Relaxed point defects in BaIn2 (Imma)

Each is one defect in a periodic cell, named by the atoms that it adds and removes. Nearby atoms may have rearranged, and its site needn't be the most stable one. Unless it was free, the lattice is the bulk crystal's, which may come from another functional.

One interstitial Li atom (Ba16In32Li), relaxed in r2SCAN with the lattice free:
49
Lattice="0 -8.7054 8.7633 -10.4285 8.7054 0 -20.8571 17.4109 -17.5266" pbc="T T T"
In -20.854 16.82 -14.566
Ba -23.552 19.584 -13.546
Ba -23.433 15.144 -12.762
In -20.768 12.453 -11.738
In -26.063 17.04 -11.699
Li -26.063 19.584 -11.113
In -23.417 12.442 -10.168
In -18.091 12.486 -10.201
In -28.519 17.976 -10.201
In -23.607 17.976 -10.201
Ba -20.849 15.231 -9.211
Ba -26.063 15.081 -9.027
Ba -20.782 10.879 -8.374
Ba -15.635 10.879 -8.041
In -18.239 8.128 -7.377
In -13.03 8.128 -7.377
In -23.401 13.64 -7.353
In -18.239 13.629 -7.377
In -15.635 8.074 -5.794
In -10.415 8.114 -5.803
In -26.063 13.598 -5.835
In -20.854 13.643 -5.803
Ba -18.268 10.879 -4.744
Ba -7.837 6.439 -3.999
Ba -18.265 6.613 -3.999
Ba -13.004 6.613 -3.999
In -10.501 3.747 -2.975
In -5.206 3.754 -2.975
In -20.93 9.305 -2.975
In -15.635 9.297 -2.975
In -15.635 4.718 -2.935
In -7.852 3.737 -1.405
In -13.178 3.781 -1.437
In -18.281 9.315 -1.405
In -12.989 9.315 -1.405
Ba -10.42 6.526 -0.448
Ba -15.635 6.677 -0.264
Ba -10.487 2.173 0.389
Ba -5.206 2.173 0.362
In -7.869 -0.588 1.41
In -2.543 -0.588 1.41
In -13.03 4.924 1.386
In -7.869 4.934 1.41
In -5.206 -0.546 2.928
In -10.415 4.938 2.96
In -15.635 4.978 2.97
Ba -13.001 2.173 4.019
Ba -7.718 2.173 3.98
In -10.339 0.599 5.788
